Relaxed structures from a DFT study of an O vacancy holding one H in amorphous Ga-Zn oxide (Ga:Zn = 1:1)

They can include metastable forms and reference structures, such as a clean host or a free molecule. Learned potentials proposed many of the starting structures, and made any amorphous part.

A periodic cell (Ga36HO89Zn36, charge -1), relaxed in HSE06:
162
Lattice="12.6973 0 0 0 12.6973 0 0 0 12.6973" pbc="T T T"
O 8.004 0.991 0.089
Zn 7.102 7.314 0.13
O 5.379 1.024 0.206
O 0.37 7.305 0.185
Zn 6.665 2.471 0.487
Zn 3.586 1.128 0.852
Ga 0.524 5.583 0.925
O 2.838 12.02 0.927
O 7.166 11.272 0.974
Zn 11.973 8.776 1.239
O 10.252 12.328 1.321
Ga 11.286 1.282 1.517
O 5.853 6.207 1.524
O 7.889 8.463 1.476
Ga 8.406 12.586 1.513
Zn 10.091 4.595 1.566
H 1.909 5.413 1.624
Zn 1.045 11.758 1.59
O 3.13 8.238 1.744
O 0.34 0.937 1.834
O 11.837 5.33 2.132
O 0.575 9.915 2.122
O 7.044 3.367 2.173
Ga 6.894 9.816 2.176
O 10.433 2.759 2.295
O 8.711 5.769 2.382
Ga 6.952 5.161 2.571
Zn 4.654 7.384 2.62
O 10.781 7.948 2.574
O 3.57 1.708 2.726
Ga 8.989 7.599 2.658
Ga 1.801 8.757 2.86
O 7.868 0.694 3.054
O 5.582 9.011 3.163
O 0.936 7.158 3.337
Zn 2.808 3.27 3.357
Ga 11.834 6.667 3.394
O 7.966 10.613 3.424
Ga 7.437 2.371 3.647
Ga 2.11 5.554 3.638
O 4.934 11.761 3.581
Zn 0.577 1.079 3.741
Ga 3.67 0.316 3.901
O 1.912 12.328 3.889
O 11.321 0.848 3.963
Zn 6.757 12.104 3.96
Ga 10.462 2.475 4.114
O 3.627 6.525 4.124
O 6.415 5.242 4.314
Zn 4.403 10.024 4.303
O 8.401 7.986 4.431
O 2.469 9.592 4.387
O 8.811 2.938 4.735
Zn 10.722 11.976 4.912
O 1.541 2.212 5.035
O 6.197 2.221 4.999
Ga 1.437 10.957 4.984
O 1.016 5.25 5.133
O 11.225 6.502 5.09
Ga 8.17 9.867 5.095
O 12.386 10.914 5.319
Zn 7.193 6.629 5.381
O 11.488 3.334 5.463
O 9.936 10.218 5.463
Zn 5.669 3.992 5.58
O 3.953 0.598 5.727
Ga 0.618 3.618 5.764
Zn 9.771 7.518 5.843
O 7.208 11.561 5.776
Ga 3.851 6.473 5.936
O 9.761 0.457 6.182
Zn 0.352 6.76 6.179
Zn 5.723 0.731 6.273
O 5.495 7.257 6.282
Zn 10.51 4.922 6.42
O 4.505 9.986 6.352
Zn 2.311 1.147 6.533
O 8.767 5.955 6.457
Ga 11.43 9.769 6.514
Zn 8.027 2.72 6.592
O 2.341 7.109 6.721
Zn 10.958 1.783 6.824
O 4.179 4.757 6.765
O 7.547 9.031 6.751
O 1.862 11.673 6.796
Ga 8.353 12.362 6.972
O 12.597 8.452 7.057
Ga 5.74 8.869 7.112
O 6.749 4.04 7.352
O 7.184 1.059 7.496
O 12.627 1.085 7.474
O 9.764 3.214 7.469
Ga 3.354 10.759 7.54
O 0.986 3.7 7.569
O 10.109 8.455 7.6
O 11.722 5.945 7.721
O 11.415 11.079 7.809
Ga 0.259 12.018 7.768
Zn 8.043 5.526 8.136
Ga 8.643 9.381 8.227
Zn 2.831 3.64 8.309
Ga 5.377 4.923 8.252
O 8.625 11.22 8.337
O 2.623 1.623 8.426
Ga 2.33 7.756 8.397
Ga 11.6 7.676 8.564
O 2.464 9.561 8.598
O 4.384 11.828 8.62
Zn 0.506 2.244 8.918
O 6.42 6.285 8.876
Zn 0.139 5.008 8.951
O 5.756 9.117 8.959
O 3.82 6.974 9.199
Ga 9.7 3.254 9.287
Ga 3.678 0.571 9.522
Zn 7.005 1.133 9.475
O 4.314 4.151 9.54
O 1.052 6.927 9.502
O 0.476 11.762 9.62
O 8.88 4.827 9.704
Zn 11.27 10.838 9.71
O 11.483 3.44 9.846
O 8.778 1.824 9.916
Ga 5.476 7.51 9.871
O 12.162 9.105 9.865
Zn 5.498 10.787 9.907
O 5.16 1.562 9.988
O 1.675 4.255 9.985
O 8.657 9.252 10.053
Zn 1.27 9.931 10.092
O 10.912 6.907 10.306
Zn 8.499 11.169 10.318
Zn 2.777 5.83 10.37
O 6.898 12.125 10.565
O 0.695 1.823 10.827
O 2.747 12.453 10.92
Ga 4.746 3.021 11.022
O 10.189 11.858 10.999
Ga 0.918 0.054 11.141
Ga 9.652 5.731 11.078
Zn 12.613 7.561 11.072
Zn 9.752 8.479 11.426
Zn 9.451 1.068 11.522
Ga 1.693 3.254 11.523
O 5.628 7.321 11.637
Ga 11.546 3.308 11.718
O 2.298 9.538 11.672
O 5.011 10.857 11.8
O 3.258 2.634 12.1
O 5.875 3.926 12.091
O 8.793 6.946 12.062
O 3.073 6.037 12.206
Ga 3.245 11.028 12.173
O 10.253 4.488 12.293
Ga 6.21 12.224 12.337
O 11.046 1.709 12.402
O 0.08 11.78 12.423
O 0.363 4.074 12.49
Zn 4.93 5.62 12.532
O 10.798 9.55 12.626
Ga 11.005 11.344 12.598
Zn 2.543 7.849 12.67

A periodic cell (Ga36HO89Zn36, charge +1), relaxed in r2SCAN:
162
Lattice="12.6973 0 0 0 12.6973 0 0 0 12.6973" pbc="T T T"
O 0.138 12.028 0.021
O 7.999 0.963 0.112
O 0.119 7.235 0.149
Zn 7.097 7.305 0.12
O 5.405 0.998 0.193
Ga 12.285 5.553 0.439
Zn 6.657 2.45 0.497
Zn 3.643 1.103 0.849
O 2.919 11.972 0.912
O 7.208 11.261 0.981
Zn 11.914 8.769 1.216
O 10.307 12.396 1.4
O 5.808 6.201 1.527
O 7.881 8.45 1.472
Zn 9.743 4.439 1.608
Ga 8.441 12.585 1.559
Ga 11.297 1.417 1.702
O 3.139 8.19 1.722
Zn 1.283 11.49 1.689
O 0.378 1.89 2.058
O 0.543 9.792 2.146
O 7.079 3.357 2.164
O 11.773 5.16 2.249
Ga 6.867 9.802 2.161
O 10.244 2.808 2.432
O 8.6 5.748 2.37
O 10.762 7.75 2.448
H 12.187 4.323 2.531
O 3.339 1.776 2.64
Zn 1.952 3.111 2.562
Ga 6.837 5.131 2.609
Zn 4.632 7.346 2.66
Ga 8.938 7.559 2.669
Ga 1.811 8.658 2.858
O 7.878 0.685 3.099
O 0.931 7.038 3.2
O 5.543 9.007 3.159
O 7.918 10.599 3.437
Ga 2.022 5.397 3.49
Ga 11.851 6.693 3.467
O 4.848 11.826 3.484
Ga 7.36 2.352 3.678
O 1.807 12.263 3.704
Ga 3.588 0.414 3.84
O 11.255 0.805 3.775
Zn 0.526 1.06 3.825
Zn 6.676 12.098 3.905
O 3.573 6.303 4.048
Ga 10.327 2.38 4.253
Zn 4.374 10.087 4.259
O 6.37 5.195 4.366
O 8.415 7.945 4.446
O 2.447 9.572 4.36
O 8.691 2.938 4.828
Zn 10.692 11.951 4.815
O 6.022 2.163 4.919
Ga 1.401 10.948 4.956
O 1.021 5.165 5.079
O 11.225 6.477 5.124
Ga 8.133 9.845 5.09
O 1.447 2.074 5.184
O 12.336 10.887 5.222
Zn 7.191 6.553 5.437
O 11.448 3.279 5.495
O 9.88 10.274 5.49
Zn 5.608 3.908 5.613
O 3.902 0.48 5.691
Ga 0.599 3.559 5.802
O 7.129 11.643 5.758
Ga 3.807 6.398 5.867
Zn 9.761 7.504 5.885
O 9.804 0.514 6.081
Zn 5.727 0.614 6.193
Zn 0.377 6.696 6.201
O 5.448 7.212 6.258
O 4.494 9.993 6.302
Zn 10.507 4.887 6.468
O 8.777 5.936 6.513
Ga 11.421 9.805 6.501
Zn 2.365 1.136 6.601
Zn 7.998 2.769 6.677
O 2.324 7.082 6.685
O 7.515 9.043 6.728
O 4.14 4.725 6.794
O 1.813 11.681 6.785
Ga 8.374 12.413 6.888
Zn 10.948 1.768 6.957
O 12.574 8.443 7.005
Ga 5.701 8.843 7.074
O 6.726 4.087 7.375
O 7.191 1.095 7.454
O 9.76 3.231 7.529
Ga 3.366 10.804 7.49
O 1.004 3.749 7.592
O 10.08 8.488 7.593
O 12.571 1.118 7.677
O 11.736 5.95 7.726
O 11.462 11.086 7.836
Ga 0.283 12.06 7.884
Zn 2.879 3.68 8.243
Zn 8.086 5.506 8.216
Ga 8.609 9.435 8.214
Ga 5.369 5.02 8.258
O 8.635 11.282 8.278
Ga 2.384 7.771 8.355
O 2.615 1.653 8.48
Ga 11.575 7.712 8.524
O 2.514 9.58 8.572
O 4.399 11.863 8.591
O 6.483 6.324 8.91
O 5.806 9.141 8.926
Zn 0.591 2.317 9.004
Zn 0.2 5.075 8.95
O 3.893 6.979 9.139
Zn 7.034 1.139 9.422
Ga 9.729 3.244 9.352
Ga 3.718 0.595 9.536
O 1.15 6.934 9.509
O 4.315 4.211 9.559
Zn 11.283 10.829 9.75
O 8.906 4.806 9.829
O 12.236 9.137 9.81
Zn 5.579 10.829 9.842
O 0.492 11.787 9.759
O 8.807 1.797 9.932
O 11.511 3.451 9.893
Ga 5.52 7.559 9.879
O 5.208 1.59 9.955
O 1.673 4.264 10.008
O 8.732 9.357 10.052
Zn 1.343 9.957 10.068
Zn 2.859 5.833 10.327
O 10.959 6.966 10.273
Zn 8.606 11.293 10.268
O 6.953 12.153 10.531
O 0.686 1.907 11.003
Ga 4.829 3.052 10.989
Zn 0.005 7.652 10.999
O 10.292 11.944 11.033
O 2.791 12.491 10.956
Ga 9.754 5.803 11.08
Ga 0.976 0.1 11.27
Zn 9.73 8.565 11.471
Zn 9.444 1.085 11.567
Ga 1.845 3.385 11.591
Ga 11.8 3.09 11.679
O 5.587 7.346 11.662
O 2.327 9.514 11.687
O 5.089 10.845 11.747
O 3.361 2.645 12.107
O 5.955 3.941 12.087
O 8.831 6.974 12.076
Ga 3.333 11.01 12.13
O 3.068 5.964 12.206
Ga 6.291 12.222 12.32
O 10.667 4.777 12.434
Zn 4.944 5.582 12.534
O 10.93 1.818 12.573
O 0.46 4.033 12.612
Zn 2.75 7.817 12.601
O 10.844 9.649 12.604
Ga 11.069 11.452 12.671

A periodic cell (Ga36HO89Zn36, charge +1), relaxed in HSE06:
162
Lattice="12.6973 0 0 0 12.6973 0 0 0 12.6973" pbc="T T T"
O 0.129 12.026 0.01
O 7.996 0.956 0.107
O 0.096 7.228 0.143
Zn 7.108 7.301 0.121
O 5.41 0.99 0.196
Ga 12.291 5.546 0.437
Zn 6.653 2.448 0.5
Zn 3.653 1.094 0.859
O 2.91 11.971 0.903
O 7.207 11.26 0.989
Zn 11.902 8.765 1.215
O 10.302 12.408 1.39
O 5.813 6.195 1.532
O 7.881 8.447 1.481
Zn 9.751 4.45 1.601
Ga 8.438 12.588 1.551
Ga 11.295 1.427 1.701
O 3.129 8.183 1.739
Zn 1.278 11.486 1.679
O 0.371 1.893 2.058
O 0.544 9.787 2.14
O 7.077 3.354 2.172
O 11.786 5.168 2.244
Ga 6.869 9.798 2.163
O 10.257 2.823 2.433
O 8.599 5.751 2.365
H 12.195 4.338 2.533
O 10.758 7.753 2.462
O 3.343 1.774 2.646
Zn 1.962 3.114 2.557
Ga 6.842 5.127 2.608
Zn 4.632 7.343 2.663
Ga 8.937 7.557 2.675
Ga 1.803 8.661 2.864
O 7.87 0.685 3.084
O 5.535 9.015 3.144
O 0.927 7.048 3.224
O 7.909 10.587 3.447
Ga 2.021 5.41 3.505
Ga 11.85 6.695 3.468
O 4.842 11.835 3.496
Ga 7.364 2.346 3.679
O 1.804 12.269 3.71
Ga 3.584 0.417 3.848
O 11.248 0.814 3.772
Zn 0.523 1.066 3.821
Zn 6.679 12.093 3.895
O 3.577 6.298 4.062
Ga 10.335 2.391 4.247
Zn 4.37 10.091 4.254
O 6.377 5.199 4.361
O 8.416 7.942 4.449
O 2.439 9.583 4.357
O 8.697 2.92 4.824
Zn 10.694 11.956 4.819
O 6.036 2.167 4.925
Ga 1.399 10.956 4.956
O 1.017 5.162 5.084
O 11.224 6.474 5.118
Ga 8.146 9.835 5.088
O 1.431 2.075 5.191
O 12.338 10.891 5.222
Zn 7.191 6.55 5.443
O 11.447 3.277 5.499
O 9.888 10.262 5.484
Zn 5.61 3.913 5.604
O 3.902 0.501 5.689
Ga 0.596 3.561 5.805
O 7.121 11.671 5.755
Ga 3.812 6.402 5.877
Zn 9.764 7.495 5.886
O 9.805 0.505 6.089
Zn 5.735 0.612 6.185
Zn 0.378 6.699 6.202
O 5.449 7.223 6.261
O 4.492 9.993 6.309
Zn 10.507 4.888 6.476
O 8.777 5.937 6.524
Ga 11.426 9.812 6.498
Zn 2.362 1.133 6.596
Zn 8.001 2.765 6.678
O 2.33 7.079 6.693
O 7.513 9.066 6.727
O 4.146 4.729 6.796
O 1.811 11.675 6.788
Ga 8.367 12.42 6.886
Zn 10.945 1.765 6.953
O 12.562 8.444 6.999
Ga 5.703 8.85 7.076
O 6.726 4.084 7.37
O 7.197 1.098 7.465
O 9.761 3.228 7.539
Ga 3.359 10.792 7.494
O 1.003 3.747 7.593
O 10.08 8.49 7.588
O 12.564 1.11 7.686
O 11.739 5.958 7.724
O 11.473 11.081 7.835
Ga 0.285 12.06 7.885
Zn 2.88 3.673 8.249
Zn 8.076 5.498 8.224
Ga 8.623 9.447 8.201
Ga 5.37 5.003 8.257
O 8.643 11.287 8.267
Ga 2.387 7.759 8.362
O 2.617 1.649 8.478
Ga 11.571 7.717 8.516
O 2.506 9.565 8.563
O 4.377 11.848 8.604
Zn 0.208 5.079 8.942
O 6.47 6.314 8.903
O 5.798 9.131 8.926
Zn 0.589 2.317 8.999
O 3.888 6.977 9.152
Zn 7.033 1.141 9.432
Ga 9.728 3.246 9.357
Ga 3.713 0.592 9.534
O 1.156 6.921 9.513
O 4.321 4.201 9.556
Zn 11.295 10.827 9.747
O 8.917 4.809 9.832
O 12.241 9.129 9.809
Zn 5.574 10.822 9.847
O 0.497 11.782 9.756
O 8.802 1.814 9.949
O 11.506 3.449 9.898
Ga 5.519 7.549 9.874
O 5.197 1.585 9.96
O 1.68 4.25 10.006
O 8.744 9.368 10.035
Zn 1.348 9.95 10.063
Zn 2.854 5.826 10.336
O 10.957 6.963 10.259
Zn 8.607 11.299 10.253
O 6.952 12.147 10.535
O 0.678 1.898 11
Ga 4.82 3.046 10.99
Zn 12.693 7.636 10.99
O 10.292 11.941 11.032
O 2.783 12.494 10.953
Ga 9.761 5.808 11.078
Ga 0.971 0.094 11.265
Zn 9.724 8.573 11.465
Zn 9.448 1.085 11.573
Ga 1.836 3.36 11.579
Ga 11.798 3.093 11.678
O 5.607 7.342 11.652
O 2.341 9.524 11.681
O 5.086 10.852 11.751
O 3.355 2.646 12.105
O 5.947 3.929 12.083
O 8.837 6.978 12.067
Ga 3.334 11.022 12.123
O 3.084 5.984 12.204
Ga 6.294 12.219 12.322
O 10.673 4.784 12.431
Zn 4.953 5.582 12.535
O 10.928 1.833 12.576
O 0.461 4.034 12.594
Zn 2.783 7.836 12.608
O 10.836 9.657 12.608
Ga 11.063 11.455 12.67

A periodic cell (Ga36HO89Zn36, charge +1), relaxed in r2SCAN:
162
Lattice="12.6973 0 0 0 12.6973 0 0 0 12.6973" pbc="T T T"
O 0.518 4.039 0.019
O 0.124 12.037 0.006
O 7.995 0.95 0.086
O 0.198 7.285 0.115
Zn 7.124 7.273 0.099
O 5.414 1.001 0.2
Zn 6.684 2.456 0.466
Ga 12.281 5.623 0.471
Zn 3.617 1.113 0.748
O 2.907 12.011 0.921
O 7.182 11.251 0.974
Zn 11.887 8.789 1.221
O 10.283 12.374 1.377
O 5.81 6.181 1.511
O 7.862 8.443 1.45
Ga 8.418 12.571 1.536
Zn 1.261 11.481 1.644
Ga 11.225 1.397 1.697
O 3.063 8.155 1.748
Zn 9.926 4.505 1.788
O 0.334 1.878 1.966
Zn 1.048 3.642 2.126
O 0.523 9.817 2.145
Ga 6.833 9.78 2.146
O 6.955 3.327 2.181
O 11.774 5.196 2.188
O 10.136 2.739 2.441
O 8.605 5.748 2.374
O 10.731 7.844 2.484
Ga 6.846 5.12 2.595
Zn 4.593 7.3 2.618
O 3.54 1.685 2.698
Ga 8.92 7.573 2.659
H 4.191 2.358 2.937
Ga 1.764 8.677 2.897
O 7.878 0.668 3.086
O 5.526 8.941 3.131
O 0.869 7.11 3.341
Ga 11.781 6.629 3.389
O 7.895 10.559 3.426
Ga 1.938 5.452 3.47
O 4.881 11.712 3.486
O 11.316 0.811 3.734
Ga 7.361 2.335 3.67
O 1.838 12.297 3.691
Zn 0.616 1.169 3.758
Ga 3.631 0.254 3.907
Zn 6.696 12.074 3.898
O 3.559 6.233 4.01
Ga 10.327 2.345 4.264
Zn 4.394 9.984 4.285
O 6.375 5.18 4.356
O 8.411 7.938 4.448
O 2.441 9.604 4.367
O 5.949 2.141 4.845
O 8.677 2.916 4.833
Zn 10.721 11.965 4.765
Ga 1.396 10.982 4.95
O 1.095 5.141 5.123
O 11.213 6.423 5.086
Ga 8.143 9.823 5.078
O 1.462 2.045 5.228
O 12.334 10.89 5.181
Zn 7.19 6.543 5.424
O 11.464 3.258 5.484
O 9.87 10.318 5.477
Zn 5.63 3.891 5.608
O 3.932 0.397 5.738
Ga 0.618 3.543 5.809
Ga 3.793 6.365 5.833
O 7.139 11.668 5.754
Zn 9.778 7.474 5.861
O 9.831 0.542 6.029
Zn 0.383 6.721 6.118
Zn 5.771 0.604 6.184
O 5.436 7.199 6.225
O 4.498 9.971 6.309
Zn 10.53 4.889 6.436
O 8.774 5.922 6.5
Ga 11.416 9.819 6.465
Zn 2.391 1.12 6.621
O 2.337 7.11 6.647
Zn 8.032 2.786 6.694
O 7.506 9.052 6.719
O 4.136 4.71 6.781
O 1.809 11.685 6.78
Zn 10.972 1.776 6.948
O 12.569 8.451 6.948
Ga 8.416 12.421 6.856
Ga 5.698 8.812 7.075
O 7.228 1.104 7.438
O 6.718 4.07 7.363
O 9.787 3.24 7.525
Ga 3.371 10.807 7.478
O 1.001 3.745 7.608
O 10.082 8.499 7.55
O 12.565 1.125 7.709
O 11.74 5.964 7.701
O 11.472 11.096 7.806
Ga 0.288 12.072 7.885
Zn 2.872 3.675 8.247
Ga 5.361 5.017 8.237
Zn 8.093 5.501 8.205
Ga 8.618 9.447 8.186
Ga 2.393 7.779 8.323
O 8.666 11.297 8.255
O 2.617 1.652 8.492
Ga 11.584 7.726 8.477
O 2.519 9.585 8.567
O 4.389 11.855 8.601
Zn 0.218 5.107 8.918
O 6.482 6.322 8.872
O 5.8 9.129 8.922
Zn 0.552 2.342 9.03
O 3.895 6.974 9.117
Ga 9.749 3.243 9.348
Zn 7.039 1.131 9.406
Ga 3.719 0.593 9.541
O 4.311 4.21 9.546
O 1.154 6.954 9.482
Zn 11.277 10.84 9.719
O 8.92 4.806 9.812
O 12.241 9.156 9.758
Zn 5.564 10.812 9.842
O 0.493 11.799 9.758
O 8.807 1.803 9.918
O 11.529 3.432 9.894
Ga 5.525 7.544 9.865
O 5.214 1.585 9.955
O 1.658 4.298 10.027
O 8.723 9.363 10.023
Zn 1.346 9.965 10.062
O 10.948 7.006 10.235
Zn 8.601 11.298 10.246
Zn 2.847 5.87 10.325
O 6.94 12.141 10.515
O 0.695 1.937 11.031
Ga 4.842 3.061 10.97
Zn 12.683 7.683 10.963
O 10.289 11.95 11.009
O 2.786 12.514 10.977
Ga 9.782 5.805 11.052
Ga 0.963 0.124 11.262
Zn 9.738 8.558 11.423
Zn 9.454 1.098 11.552
Ga 1.855 3.409 11.592
O 5.622 7.31 11.637
Ga 11.791 3.147 11.712
O 2.282 9.535 11.714
O 5.064 10.853 11.747
O 3.372 2.656 12.105
O 5.961 3.946 12.071
O 8.87 6.965 12.075
Ga 3.312 11.015 12.137
O 3.049 5.963 12.205
O 10.762 4.791 12.338
Ga 6.283 12.223 12.306
Zn 4.933 5.593 12.518
O 10.927 1.834 12.564
O 10.859 9.643 12.559
Ga 11.06 11.447 12.642
Zn 2.567 7.786 12.65

A periodic cell (Ga36HO89Zn36, charge +1), relaxed in HSE06:
162
Lattice="12.6973 0 0 0 12.6973 0 0 0 12.6973" pbc="T T T"
O 0.519 4.036 0.005
O 7.992 0.944 0.082
O 0.177 7.28 0.107
Zn 7.135 7.273 0.1
O 5.418 0.993 0.204
Zn 6.68 2.455 0.47
Ga 12.29 5.618 0.471
Zn 3.63 1.111 0.765
O 2.896 12.014 0.907
O 7.181 11.25 0.982
Zn 11.877 8.784 1.218
O 10.278 12.387 1.367
O 5.813 6.177 1.516
O 7.862 8.441 1.461
Ga 8.416 12.574 1.53
Zn 1.253 11.473 1.623
Ga 11.223 1.408 1.698
Zn 9.933 4.515 1.791
O 3.054 8.149 1.765
O 0.327 1.876 1.972
Zn 1.066 3.632 2.121
O 0.524 9.81 2.137
Ga 6.834 9.776 2.148
O 6.96 3.327 2.187
O 11.774 5.21 2.182
O 10.145 2.751 2.445
O 8.602 5.751 2.371
O 10.729 7.843 2.494
Ga 6.849 5.117 2.595
Zn 4.593 7.298 2.622
O 3.55 1.692 2.71
Ga 8.922 7.57 2.662
Ga 1.756 8.678 2.904
H 4.205 2.353 2.952
O 7.868 0.666 3.072
O 5.515 8.951 3.116
Ga 11.785 6.631 3.389
O 0.867 7.114 3.359
O 7.882 10.548 3.44
Ga 1.94 5.459 3.482
O 4.874 11.725 3.497
O 11.305 0.817 3.735
Ga 7.363 2.328 3.669
O 1.84 12.303 3.703
Zn 0.606 1.162 3.762
Ga 3.627 0.262 3.918
Zn 6.697 12.07 3.894
O 3.563 6.225 4.023
Ga 10.332 2.353 4.26
Zn 4.387 9.993 4.278
O 6.381 5.183 4.351
O 8.415 7.931 4.45
O 2.432 9.613 4.364
O 5.955 2.145 4.843
O 8.679 2.896 4.831
Zn 10.72 11.969 4.772
Ga 1.397 10.988 4.952
O 1.091 5.137 5.125
O 11.212 6.418 5.079
Ga 8.161 9.803 5.072
O 1.446 2.048 5.231
O 12.338 10.898 5.182
Zn 7.191 6.536 5.43
O 11.462 3.255 5.489
O 9.878 10.304 5.468
Zn 5.629 3.895 5.599
O 3.931 0.419 5.74
Ga 0.614 3.546 5.811
Ga 3.8 6.369 5.842
O 7.126 11.704 5.755
Zn 9.783 7.463 5.863
O 9.83 0.533 6.038
Zn 0.384 6.725 6.115
Zn 5.776 0.607 6.181
O 5.438 7.21 6.227
O 4.495 9.971 6.312
Zn 10.531 4.89 6.445
O 8.774 5.922 6.511
Ga 11.424 9.826 6.46
Zn 2.386 1.122 6.615
Zn 8.037 2.784 6.697
O 2.344 7.105 6.656
O 7.504 9.078 6.716
O 4.143 4.715 6.782
O 1.809 11.679 6.783
Zn 10.969 1.771 6.944
O 12.558 8.451 6.94
Ga 8.405 12.432 6.856
Ga 5.701 8.82 7.074
O 6.718 4.067 7.355
O 7.231 1.112 7.452
O 9.79 3.236 7.536
O 10.081 8.501 7.544
Ga 3.365 10.796 7.482
O 1 3.743 7.608
O 12.56 1.117 7.714
O 11.744 5.973 7.698
O 11.483 11.091 7.803
Ga 0.291 12.071 7.884
Ga 5.362 4.998 8.236
Zn 8.083 5.496 8.213
Ga 8.632 9.462 8.172
O 8.674 11.305 8.244
Zn 2.872 3.665 8.256
Ga 2.399 7.766 8.33
O 2.621 1.648 8.488
Ga 11.58 7.733 8.468
O 2.512 9.571 8.557
O 4.371 11.841 8.611
Zn 0.232 5.116 8.906
O 6.468 6.31 8.866
O 5.794 9.12 8.92
Zn 0.541 2.344 9.026
O 3.89 6.972 9.133
Zn 7.037 1.136 9.418
Ga 9.748 3.245 9.354
Ga 3.715 0.589 9.537
O 4.317 4.198 9.543
O 1.161 6.941 9.485
Zn 11.29 10.838 9.715
O 8.931 4.812 9.814
O 12.246 9.148 9.756
Zn 5.561 10.806 9.845
O 0.499 11.792 9.751
O 8.801 1.821 9.938
O 11.524 3.426 9.901
Ga 5.524 7.534 9.86
O 5.204 1.58 9.961
O 1.665 4.283 10.027
O 8.738 9.374 10.004
Zn 1.352 9.959 10.055
O 10.945 7.007 10.22
Zn 8.602 11.305 10.231
Zn 2.84 5.863 10.337
O 6.94 12.136 10.52
O 0.686 1.923 11.025
Ga 4.83 3.054 10.972
Ga 9.789 5.813 11.049
Zn 12.675 7.666 10.954
O 10.289 11.947 11.006
O 2.779 12.513 10.967
Ga 0.96 0.115 11.254
Zn 9.732 8.566 11.416
Zn 9.457 1.098 11.559
Ga 1.841 3.376 11.579
O 5.643 7.307 11.627
Ga 11.782 3.158 11.714
O 2.296 9.546 11.707
O 5.064 10.859 11.749
O 3.363 2.653 12.105
O 5.95 3.934 12.067
O 8.876 6.97 12.065
Ga 3.315 11.028 12.129
O 3.068 5.989 12.205
O 10.771 4.801 12.331
Ga 6.286 12.219 12.309
Zn 4.944 5.596 12.518
O 10.924 1.849 12.569
O 10.846 9.652 12.565
Ga 11.053 11.45 12.64
Zn 2.604 7.809 12.656
O 0.115 12.033 12.688
